Relaxed structures: P63/mcm Hf5Ge3(10-10) on R3m MoS2(0001)

2 cells of Hf5Ge3(10-10) on 10 of MoS2(0001), with [0001] along [10-10]; the film is strained by +0.2% and +0.0% in the plane and +0.0% along its normal. The learned potential PET-MAD placed the film on the substrate, for up to three pairs of terminations. DFT then relaxed up to 6 Å on each side of the interface, with the rest of the substrate held and the rest of the film rigid, and the same atoms of each slab alone.

The interface (24 Ge, 40 Hf, 40 Mo and 80 S atoms), relaxed in r2SCAN+rVV10:
184
Lattice="0 5.5037 0 -15.8878 0 0 0 0 50.4" pbc="T T F"
S -14.301 0.926 7.441
S -11.123 0.926 7.441
S -7.946 0.926 7.441
S -4.768 0.926 7.441
S -1.591 0.926 7.441
S -12.712 3.678 7.441
S -9.535 3.678 7.441
S -6.357 3.678 7.441
S -3.18 3.678 7.441
S -0.002 3.678 7.441
Mo -12.713 0.008 8.996
Mo -9.535 0.008 8.996
Mo -6.358 0.008 8.996
Mo -3.18 0.008 8.996
Mo -0.003 0.008 8.996
Mo -14.302 2.76 8.996
Mo -11.124 2.76 8.996
Mo -7.946 2.76 8.996
Mo -4.769 2.76 8.996
Mo -1.591 2.76 8.996
S -14.301 0.927 10.55
S -11.123 0.927 10.55
S -7.946 0.927 10.55
S -4.768 0.927 10.55
S -1.591 0.927 10.55
S -12.712 3.679 10.55
S -9.535 3.679 10.55
S -6.357 3.679 10.55
S -3.179 3.679 10.55
S -0.002 3.679 10.55
S -12.71 0 13.585
S -9.533 0 13.585
S -6.355 0 13.585
S -3.178 0 13.585
S 0 0 13.585
S -14.299 2.752 13.585
S -11.121 2.752 13.585
S -7.944 2.752 13.585
S -4.766 2.752 13.585
S -1.589 2.752 13.585
Mo -12.71 1.835 15.139
Mo -9.533 1.835 15.139
Mo -6.355 1.835 15.139
Mo -3.178 1.835 15.139
Mo 0 1.835 15.139
Mo -14.299 4.586 15.139
Mo -11.121 4.586 15.139
Mo -7.944 4.586 15.139
Mo -4.766 4.586 15.139
Mo -1.589 4.586 15.139
S -12.71 0 16.694
S -9.533 0 16.694
S -6.355 0 16.694
S -3.178 0 16.694
S 0 0 16.694
S -14.299 2.752 16.694
S -11.121 2.752 16.694
S -7.944 2.752 16.694
S -4.766 2.752 16.694
S -1.589 2.752 16.694
S -12.71 1.835 19.787
S -9.533 1.835 19.787
S -6.355 1.835 19.787
S -3.178 1.835 19.787
S 0 1.835 19.787
S -14.299 4.586 19.787
S -11.121 4.586 19.787
S -7.944 4.586 19.787
S -4.766 4.586 19.787
S -1.589 4.586 19.787
Mo -14.299 0.917 21.342
Mo -11.121 0.917 21.342
Mo -7.944 0.917 21.342
Mo -4.766 0.917 21.342
Mo -1.589 0.917 21.342
Mo -12.71 3.669 21.342
Mo -9.533 3.669 21.342
Mo -6.355 3.669 21.342
Mo -3.178 3.669 21.342
Mo 0 3.669 21.342
S -12.71 1.835 22.897
S -9.533 1.835 22.897
S -6.355 1.835 22.897
S -3.178 1.835 22.897
S 0 1.835 22.897
S -14.299 4.586 22.897
S -11.121 4.586 22.897
S -7.944 4.586 22.897
S -4.766 4.586 22.897
S -1.589 4.586 22.897
S -11.132 0.945 25.936
S -7.952 0.947 25.933
S -4.709 0.906 25.889
S -12.757 3.657 25.888
S -9.514 3.698 25.933
S -6.334 3.698 25.938
S -14.324 0.887 26.012
S -1.556 0.882 26.04
S -3.143 3.639 26.014
S -0.023 3.634 26.04
Mo -9.55 0.027 27.477
Mo -3.218 0.017 27.534
Mo -6.285 0.08 27.454
Mo -4.784 2.674 27.474
Mo -14.248 2.767 27.533
Mo -11.181 2.83 27.452
Mo -7.916 2.778 27.477
Mo -12.683 5.427 27.472
Mo -1.589 2.698 27.587
Mo -15.876 5.451 27.586
S -4.794 0.926 29.14
S -11.096 1.044 29.125
S -7.994 0.964 29.078
S -12.671 3.677 29.137
S -9.476 3.715 29.075
S -6.37 3.797 29.125
S -1.602 0.829 29.197
S -14.154 0.877 29.168
S -15.862 3.581 29.196
S -3.309 3.628 29.167
Hf -1.781 2.485 31.041
Hf -15.677 5.235 31.043
Hf -9.762 2.249 31.132
Hf -7.693 4.999 31.132
Hf -12.703 0.949 31.387
Hf -4.753 3.7 31.387
Hf -4.766 0.947 31.704
Hf -12.691 3.7 31.701
Ge -7.162 2.298 32.027
Ge -15.082 2.39 32.036
Ge -10.294 5.048 32.026
Ge -2.375 5.139 32.036
Ge -11.172 2.275 33.532
Ge -3.21 2.41 33.506
Ge -6.285 5.022 33.533
Ge -14.246 5.159 33.507
Hf -8.71 0.936 33.9
Hf -0.801 0.997 33.883
Hf -8.745 3.688 33.906
Hf -0.768 3.748 33.89
Hf -5.739 2.317 34.489
Hf -13.685 2.366 34.504
Hf -11.717 5.074 34.487
Hf -3.771 5.12 34.504
Ge -15.786 2.334 36.196
Ge -7.842 2.334 36.196
Hf -10.697 2.354 36.195
Hf -2.753 2.354 36.195
Hf -14.703 5.084 36.196
Ge -9.616 5.109 36.195
Hf -6.759 5.084 36.196
Ge -1.672 5.109 36.195
Hf -13.7 2.336 37.929
Hf -5.756 2.336 37.929
Hf -11.701 5.1 37.929
Hf -3.757 5.1 37.929
Hf -8.728 0.968 38.488
Hf -0.784 0.968 38.488
Hf -8.727 3.719 38.481
Hf -0.783 3.719 38.481
Ge -11.149 2.348 38.878
Ge -3.205 2.348 38.878
Ge -14.25 5.092 38.879
Ge -6.306 5.092 38.879
Ge -15.129 2.344 40.391
Ge -7.185 2.344 40.391
Ge -10.274 5.093 40.39
Ge -2.33 5.093 40.39
Hf -12.702 0.965 40.78
Hf -4.758 0.965 40.78
Hf -12.702 3.717 40.785
Hf -4.758 3.717 40.785
Hf -9.709 2.342 41.397
Hf -1.765 2.342 41.397
Hf -15.695 5.096 41.395
Hf -7.752 5.096 41.395
Hf -14.542 2.345 43
Hf -6.598 2.345 43
Hf -10.863 5.096 42.996
Hf -2.92 5.096 42.996
Ge -11.763 2.339 43.094
Ge -3.819 2.339 43.094
Ge -13.642 5.096 43.092
Ge -5.698 5.096 43.092

The strained slab of P63/mcm Hf5Ge3(10-10) alone (24 Ge and 40 Hf atoms), relaxed in r2SCAN+rVV10:
64
Lattice="0 5.5037 0 -15.8878 0 0 0 0 25.6" pbc="T T F"
Hf -9.853 2.357 6.921
Hf -1.909 2.357 6.921
Hf -15.529 5.107 6.921
Hf -7.585 5.107 6.921
Ge -15.12 2.356 7.162
Ge -7.176 2.356 7.161
Ge -10.261 5.108 7.161
Ge -2.317 5.108 7.161
Hf -12.691 0.981 7.322
Hf -4.747 0.981 7.322
Hf -12.691 3.732 7.321
Hf -4.747 3.732 7.322
Ge -11.189 2.357 9.251
Ge -3.245 2.357 9.251
Ge -14.192 5.107 9.251
Ge -6.249 5.107 9.251
Hf -8.718 0.981 9.476
Hf -0.774 0.981 9.476
Hf -8.719 3.732 9.481
Hf -0.775 3.732 9.481
Hf -13.773 2.355 10.03
Hf -5.829 2.355 10.03
Hf -11.608 5.109 10.029
Hf -3.664 5.109 10.029
Ge -15.776 2.346 11.847
Ge -7.832 2.346 11.847
Hf -10.687 2.366 11.846
Hf -2.743 2.366 11.846
Hf -14.694 5.096 11.847
Ge -9.606 5.122 11.846
Hf -6.75 5.096 11.847
Ge -1.662 5.122 11.846
Hf -13.69 2.348 13.58
Hf -5.746 2.348 13.58
Hf -11.691 5.112 13.58
Hf -3.747 5.112 13.58
Hf -8.718 0.98 14.139
Hf -0.774 0.98 14.139
Hf -8.718 3.731 14.132
Hf -0.774 3.731 14.132
Ge -11.139 2.36 14.529
Ge -3.195 2.36 14.529
Ge -14.241 5.104 14.53
Ge -6.297 5.104 14.53
Ge -15.119 2.356 16.042
Ge -7.175 2.356 16.042
Ge -10.264 5.106 16.041
Ge -2.32 5.106 16.041
Hf -12.692 0.977 16.431
Hf -4.748 0.977 16.431
Hf -12.692 3.729 16.436
Hf -4.748 3.729 16.436
Hf -9.699 2.354 17.047
Hf -1.755 2.354 17.047
Hf -15.686 5.108 17.046
Hf -7.742 5.108 17.046
Hf -10.854 5.108 18.647
Hf -2.91 5.108 18.647
Hf -14.532 2.357 18.651
Ge -11.753 2.351 18.745
Hf -6.588 2.357 18.651
Ge -3.809 2.351 18.745
Ge -13.632 5.108 18.743
Ge -5.688 5.108 18.743

The interface (24 Ge, 40 Hf, 40 Mo and 80 S atoms), relaxed in r2SCAN+rVV10:
184
Lattice="0 5.5037 0 -15.8878 0 0 0 0 50.4" pbc="T T F"
S -14.301 0.926 7.306
S -11.123 0.926 7.306
S -7.946 0.926 7.306
S -4.768 0.926 7.306
S -1.591 0.926 7.306
S -12.712 3.678 7.306
S -9.535 3.678 7.306
S -6.357 3.678 7.306
S -3.18 3.678 7.306
S -0.002 3.678 7.306
Mo -12.713 0.008 8.861
Mo -9.535 0.008 8.861
Mo -6.358 0.008 8.861
Mo -3.18 0.008 8.861
Mo -0.003 0.008 8.861
Mo -14.302 2.76 8.861
Mo -11.124 2.76 8.861
Mo -7.946 2.76 8.861
Mo -4.769 2.76 8.861
Mo -1.591 2.76 8.861
S -14.301 0.927 10.414
S -11.123 0.927 10.414
S -7.946 0.927 10.414
S -4.768 0.927 10.414
S -1.591 0.927 10.414
S -12.712 3.679 10.414
S -9.535 3.679 10.414
S -6.357 3.679 10.414
S -3.179 3.679 10.414
S -0.002 3.679 10.414
S -12.71 0 13.449
S -9.533 0 13.449
S -6.355 0 13.449
S -3.178 0 13.449
S 0 0 13.449
S -14.299 2.752 13.449
S -11.121 2.752 13.449
S -7.944 2.752 13.449
S -4.766 2.752 13.449
S -1.589 2.752 13.449
Mo -12.71 1.835 15.004
Mo -9.533 1.835 15.004
Mo -6.355 1.835 15.004
Mo -3.178 1.835 15.004
Mo 0 1.835 15.004
Mo -14.299 4.586 15.004
Mo -11.121 4.586 15.004
Mo -7.944 4.586 15.004
Mo -4.766 4.586 15.004
Mo -1.589 4.586 15.004
S -12.71 0 16.559
S -9.533 0 16.559
S -6.355 0 16.559
S -3.178 0 16.559
S 0 0 16.559
S -14.299 2.752 16.559
S -11.121 2.752 16.559
S -7.944 2.752 16.559
S -4.766 2.752 16.559
S -1.589 2.752 16.559
S -12.71 1.835 19.652
S -9.533 1.835 19.652
S -6.355 1.835 19.652
S -3.178 1.835 19.652
S 0 1.835 19.652
S -14.299 4.586 19.652
S -11.121 4.586 19.652
S -7.944 4.586 19.652
S -4.766 4.586 19.652
S -1.589 4.586 19.652
Mo -14.299 0.917 21.206
Mo -11.121 0.917 21.206
Mo -7.944 0.917 21.206
Mo -4.766 0.917 21.206
Mo -1.589 0.917 21.206
Mo -12.71 3.669 21.206
Mo -9.533 3.669 21.206
Mo -6.355 3.669 21.206
Mo -3.178 3.669 21.206
Mo 0 3.669 21.206
S -12.71 1.835 22.761
S -9.533 1.835 22.761
S -6.355 1.835 22.761
S -3.178 1.835 22.761
S 0 1.835 22.761
S -14.299 4.586 22.761
S -11.121 4.586 22.761
S -7.944 4.586 22.761
S -4.766 4.586 22.761
S -1.589 4.586 22.761
S -14.299 0.904 25.808
S -11.132 0.92 25.823
S -7.915 0.945 25.8
S -4.773 0.911 25.794
S -1.59 0.879 25.793
S -15.883 3.631 25.792
S -12.7 3.662 25.796
S -9.559 3.697 25.803
S -6.341 3.672 25.822
S -3.173 3.658 25.807
Mo -9.504 0.037 27.343
Mo -1.583 2.71 27.345
Mo -14.273 2.75 27.343
Mo -7.968 2.787 27.342
Mo -3.201 5.503 27.343
Mo -0.002 5.461 27.345
Mo -6.335 0.013 27.376
Mo -4.748 2.723 27.359
Mo -11.14 2.762 27.379
Mo -12.724 5.474 27.361
S -14.315 0.924 28.949
S -1.584 0.854 28.925
S -7.905 0.979 28.936
S -6.342 3.633 28.947
S 0 3.606 28.924
S -9.566 3.731 28.936
S -3.157 3.677 28.949
S -11.131 0.88 28.95
S -4.78 0.919 28.984
S -12.696 3.668 28.986
Hf -6.801 2.311 31.247
Hf -14.709 2.35 31.201
Hf -10.642 5.064 31.246
Hf -2.738 5.098 31.204
Ge -9.587 2.259 31.4
Ge -1.623 2.37 31.416
Ge -7.857 5.01 31.4
Ge -15.823 5.119 31.416
Hf -11.706 2.317 33.012
Hf -3.765 2.329 33.01
Hf -13.68 5.083 33.01
Hf -5.738 5.068 33.011
Hf -8.72 0.914 33.626
Hf -0.778 0.964 33.628
Hf -8.725 3.666 33.627
Hf -0.779 3.715 33.63
Ge -14.248 2.337 33.925
Ge -6.3 2.302 33.939
Ge -11.145 5.056 33.938
Ge -3.197 5.089 33.926
Ge -10.282 2.305 35.502
Ge -2.336 2.319 35.503
Ge -15.109 5.078 35.503
Ge -7.162 5.063 35.502
Hf -12.7 0.942 35.858
Hf -4.75 0.941 35.865
Hf -12.695 3.693 35.86
Hf -4.745 3.694 35.853
Hf -15.668 2.323 36.432
Hf -7.724 2.323 36.432
Hf -9.721 5.062 36.43
Hf -1.777 5.062 36.43
Ge -13.581 2.332 38.167
Hf -10.725 2.306 38.168
Ge -5.637 2.332 38.167
Hf -2.781 2.306 38.168
Hf -14.662 5.081 38.167
Ge -11.807 5.06 38.168
Hf -6.718 5.081 38.167
Ge -3.863 5.06 38.168
Hf -15.633 2.323 39.92
Hf -7.689 2.323 39.92
Hf -9.76 5.065 39.92
Hf -1.816 5.065 39.92
Hf -12.696 0.942 40.523
Hf -4.753 0.942 40.523
Hf -12.697 3.694 40.529
Hf -4.754 3.694 40.529
Ge -10.237 2.313 40.775
Ge -2.293 2.313 40.775
Ge -15.155 5.077 40.773
Ge -7.211 5.077 40.773
Ge -14.223 2.324 42.626
Ge -6.28 2.324 42.626
Ge -11.166 5.071 42.622
Ge -3.222 5.071 42.622
Hf -8.721 0.943 42.733
Hf -0.777 0.943 42.733
Hf -8.726 3.693 42.724
Hf -0.782 3.693 42.724
Hf -11.539 2.317 43.159
Hf -3.595 2.317 43.159
Hf -13.853 5.077 43.156
Hf -5.909 5.077 43.156

The strained slab of P63/mcm Hf5Ge3(10-10) alone (24 Ge and 40 Hf atoms), relaxed in r2SCAN+rVV10:
64
Lattice="0 5.5037 0 -15.8878 0 0 0 0 25.6" pbc="T T F"
Ge -9.607 2.314 6.834
Ge -1.663 2.314 6.834
Ge -15.768 5.064 6.834
Ge -7.825 5.064 6.834
Hf -14.764 2.313 6.985
Hf -6.82 2.313 6.986
Hf -10.612 5.065 6.985
Hf -2.668 5.065 6.985
Hf -11.695 2.313 8.561
Hf -3.751 2.313 8.561
Hf -13.68 5.065 8.561
Hf -5.736 5.065 8.561
Hf -8.715 0.937 9.164
Hf -0.771 0.937 9.164
Hf -8.716 3.689 9.165
Hf -0.772 3.689 9.165
Ge -14.228 2.312 9.577
Ge -6.284 2.312 9.577
Ge -11.147 5.066 9.576
Ge -3.203 5.066 9.576
Ge -10.266 2.31 11.071
Ge -2.323 2.31 11.071
Ge -15.108 5.068 11.071
Ge -7.164 5.068 11.07
Hf -12.687 0.938 11.473
Hf -4.744 0.938 11.473
Hf -12.687 3.69 11.466
Hf -4.743 3.69 11.466
Hf -15.661 2.319 12.021
Hf -7.717 2.319 12.021
Hf -9.714 5.058 12.019
Hf -1.77 5.058 12.019
Ge -13.574 2.328 13.756
Hf -10.717 2.302 13.757
Ge -5.63 2.328 13.756
Hf -2.774 2.302 13.757
Hf -14.655 5.076 13.756
Ge -11.8 5.056 13.757
Hf -6.711 5.076 13.756
Ge -3.856 5.056 13.757
Hf -15.626 2.319 15.509
Hf -7.682 2.319 15.509
Hf -9.753 5.06 15.509
Hf -1.809 5.06 15.509
Hf -12.689 0.938 16.113
Hf -4.745 0.938 16.113
Hf -12.69 3.69 16.118
Hf -4.747 3.69 16.118
Ge -10.23 2.309 16.364
Ge -2.286 2.309 16.364
Ge -15.148 5.072 16.362
Ge -7.204 5.072 16.362
Ge -14.216 2.32 18.215
Ge -6.273 2.32 18.215
Ge -11.159 5.066 18.211
Ge -3.215 5.066 18.211
Hf -8.714 0.939 18.322
Hf -0.77 0.939 18.322
Hf -8.719 3.689 18.313
Hf -0.775 3.689 18.313
Hf -11.532 2.313 18.749
Hf -3.588 2.313 18.749
Hf -13.846 5.073 18.745
Hf -5.902 5.073 18.745

The interface (24 Ge, 40 Hf, 40 Mo and 80 S atoms), relaxed in r2SCAN+rVV10:
184
Lattice="0 5.5037 0 -15.8878 0 0 0 0 50.4" pbc="T T F"
S -14.301 0.926 7.124
S -11.123 0.926 7.124
S -7.946 0.926 7.124
S -4.768 0.926 7.124
S -1.591 0.926 7.124
S -12.712 3.678 7.124
S -9.535 3.678 7.124
S -6.357 3.678 7.124
S -3.18 3.678 7.124
S -0.002 3.678 7.124
Mo -12.713 0.008 8.679
Mo -9.535 0.008 8.679
Mo -6.358 0.008 8.679
Mo -3.18 0.008 8.679
Mo -0.003 0.008 8.679
Mo -14.302 2.76 8.679
Mo -11.124 2.76 8.679
Mo -7.946 2.76 8.679
Mo -4.769 2.76 8.679
Mo -1.591 2.76 8.679
S -14.301 0.927 10.232
S -11.123 0.927 10.232
S -7.946 0.927 10.232
S -4.768 0.927 10.232
S -1.591 0.927 10.232
S -12.712 3.679 10.232
S -9.535 3.679 10.232
S -6.357 3.679 10.232
S -3.179 3.679 10.232
S -0.002 3.679 10.232
S -12.71 0 13.268
S -9.533 0 13.268
S -6.355 0 13.268
S -3.178 0 13.268
S 0 0 13.268
S -14.299 2.752 13.268
S -11.121 2.752 13.268
S -7.944 2.752 13.268
S -4.766 2.752 13.268
S -1.589 2.752 13.268
Mo -12.71 1.835 14.822
Mo -9.533 1.835 14.822
Mo -6.355 1.835 14.822
Mo -3.178 1.835 14.822
Mo 0 1.835 14.822
Mo -14.299 4.586 14.822
Mo -11.121 4.586 14.822
Mo -7.944 4.586 14.822
Mo -4.766 4.586 14.822
Mo -1.589 4.586 14.822
S -12.71 0 16.377
S -9.533 0 16.377
S -6.355 0 16.377
S -3.178 0 16.377
S 0 0 16.377
S -14.299 2.752 16.377
S -11.121 2.752 16.377
S -7.944 2.752 16.377
S -4.766 2.752 16.377
S -1.589 2.752 16.377
S -12.71 1.835 19.47
S -9.533 1.835 19.47
S -6.355 1.835 19.47
S -3.178 1.835 19.47
S 0 1.835 19.47
S -14.299 4.586 19.47
S -11.121 4.586 19.47
S -7.944 4.586 19.47
S -4.766 4.586 19.47
S -1.589 4.586 19.47
Mo -14.299 0.917 21.024
Mo -11.121 0.917 21.024
Mo -7.944 0.917 21.024
Mo -4.766 0.917 21.024
Mo -1.589 0.917 21.024
Mo -12.71 3.669 21.024
Mo -9.533 3.669 21.024
Mo -6.355 3.669 21.024
Mo -3.178 3.669 21.024
Mo 0 3.669 21.024
S -12.71 1.835 22.579
S -9.533 1.835 22.579
S -6.355 1.835 22.579
S -3.178 1.835 22.579
S 0 1.835 22.579
S -14.299 4.586 22.579
S -11.121 4.586 22.579
S -7.944 4.586 22.579
S -4.766 4.586 22.579
S -1.589 4.586 22.579
S -14.277 0.969 25.561
S -1.621 0.981 25.603
S -12.655 3.734 25.605
S 0 3.721 25.561
S -11.067 0.999 25.654
S -7.916 1.045 25.732
S -4.779 1 25.702
S -3.21 3.749 25.651
S -9.498 3.752 25.704
S -6.361 3.796 25.732
Mo -12.681 0.068 27.146
Mo -0.005 0.053 27.109
Mo -14.272 2.805 27.11
Mo -1.595 2.819 27.145
Mo -9.517 0.106 27.247
Mo -3.147 0.065 27.205
Mo -11.13 2.819 27.207
Mo -4.759 2.857 27.246
Mo -6.355 0.114 27.298
Mo -7.921 2.866 27.298
S -14.3 0.969 28.631
S -15.865 3.721 28.63
S -4.693 1.018 28.804
S -1.552 1.018 28.783
S -12.726 3.772 28.786
S -9.582 3.771 28.807
S -11.121 0.945 28.857
S -7.968 1.06 28.892
S -3.155 3.696 28.856
S -6.306 3.812 28.892
Hf -3.088 0.322 30.938
Hf -11.177 3.074 30.935
Ge -5.638 1.623 31.2
Ge -13.58 1.706 31.189
Ge -8.627 4.374 31.201
Ge -0.685 4.458 31.19
Hf -11.15 0.347 31.366
Hf -3.116 3.099 31.366
Hf -8.188 1.562 31.778
Hf -6.077 4.313 31.773
Hf -0.208 1.677 32.025
Hf -14.054 4.43 32.016
Ge -10.206 1.709 33.637
Ge -4.063 4.464 33.637
Ge -2.315 1.617 33.653
Ge -11.954 4.373 33.653
Hf -13.035 1.64 33.777
Hf -5.108 1.69 33.752
Hf -9.161 4.442 33.752
Hf -1.234 4.39 33.777
Hf -8.126 1.674 35.406
Hf -0.192 1.655 35.413
Hf -14.078 4.412 35.411
Hf -6.144 4.43 35.405
Hf -11.107 0.289 35.993
Hf -3.163 0.289 35.993
Hf -11.105 3.041 35.987
Hf -3.162 3.041 35.987
Ge -13.533 1.673 36.376
Ge -5.59 1.673 36.376
Ge -8.681 4.413 36.377
Ge -0.737 4.413 36.377
Ge -9.562 1.674 37.894
Ge -1.618 1.674 37.894
Ge -12.655 4.413 37.896
Ge -4.711 4.413 37.896
Hf -15.08 0.289 38.278
Hf -7.137 0.289 38.278
Hf -15.079 3.041 38.285
Hf -7.135 3.041 38.285
Hf -12.101 1.664 38.84
Hf -4.157 1.664 38.84
Hf -10.116 4.419 38.838
Hf -2.172 4.419 38.838
Ge -14.168 1.665 40.585
Hf -9.133 1.666 40.56
Ge -6.224 1.665 40.585
Hf -1.189 1.666 40.56
Hf -13.089 4.417 40.562
Ge -8.052 4.42 40.586
Hf -5.146 4.417 40.562
Ge -0.108 4.42 40.586
Hf -12.119 1.666 42.37
Hf -4.175 1.666 42.37
Hf -10.103 4.416 42.367
Hf -2.159 4.416 42.367
Hf -15.086 0.289 42.871
Hf -7.143 0.289 42.871
Hf -15.082 3.039 42.866
Hf -7.138 3.039 42.866
Ge -9.555 1.666 43.289
Ge -1.611 1.666 43.289
Ge -12.668 4.419 43.29
Ge -4.724 4.419 43.29

The strained slab of P63/mcm Hf5Ge3(10-10) alone (24 Ge and 40 Hf atoms), relaxed in r2SCAN+rVV10:
64
Lattice="0 5.5037 0 -15.8878 0 0 0 0 25.6" pbc="T T F"
Ge -5.565 1.795 6.65
Ge -8.703 4.546 6.647
Ge -0.759 4.546 6.646
Ge -13.508 1.795 6.651
Hf -11.106 0.419 7.097
Hf -3.162 0.419 7.097
Hf -11.107 3.17 7.101
Hf -3.163 3.17 7.101
Hf -8.121 1.795 7.575
Hf -0.179 1.794 7.573
Hf -14.092 4.547 7.583
Hf -6.147 4.547 7.58
Hf -13.08 1.796 9.379
Ge -10.2 1.792 9.357
Hf -5.136 1.796 9.378
Ge -2.256 1.792 9.357
Ge -12.01 4.549 9.358
Hf -9.129 4.546 9.375
Ge -4.067 4.55 9.358
Hf -1.185 4.546 9.374
Hf -8.127 1.794 11.107
Hf -0.183 1.794 11.107
Hf -14.085 4.55 11.105
Hf -6.141 4.55 11.105
Hf -11.106 0.419 11.659
Hf -3.162 0.419 11.659
Hf -11.105 3.171 11.653
Hf -3.161 3.171 11.653
Ge -13.533 1.803 12.042
Ge -5.589 1.803 12.042
Ge -8.68 4.543 12.042
Ge -0.737 4.543 12.042
Ge -9.561 1.803 13.56
Ge -1.617 1.803 13.56
Ge -12.654 4.543 13.562
Ge -4.71 4.543 13.562
Hf -15.08 0.419 13.944
Hf -7.136 0.419 13.944
Hf -15.078 3.171 13.951
Hf -7.134 3.171 13.951
Hf -12.1 1.793 14.505
Hf -4.157 1.793 14.505
Hf -10.115 4.549 14.504
Hf -2.171 4.549 14.504
Hf -9.132 1.796 16.226
Hf -1.188 1.796 16.226
Hf -13.089 4.547 16.228
Hf -5.145 4.547 16.228
Ge -14.167 1.794 16.251
Ge -6.223 1.794 16.251
Ge -8.051 4.55 16.252
Ge -0.107 4.55 16.252
Hf -12.119 1.796 18.036
Hf -4.175 1.796 18.036
Hf -10.103 4.545 18.033
Hf -2.159 4.545 18.033
Hf -15.086 0.419 18.537
Hf -7.142 0.419 18.537
Hf -15.081 3.169 18.532
Hf -7.137 3.169 18.532
Ge -9.554 1.796 18.955
Ge -1.611 1.796 18.955
Ge -12.667 4.549 18.956
Ge -4.723 4.549 18.956
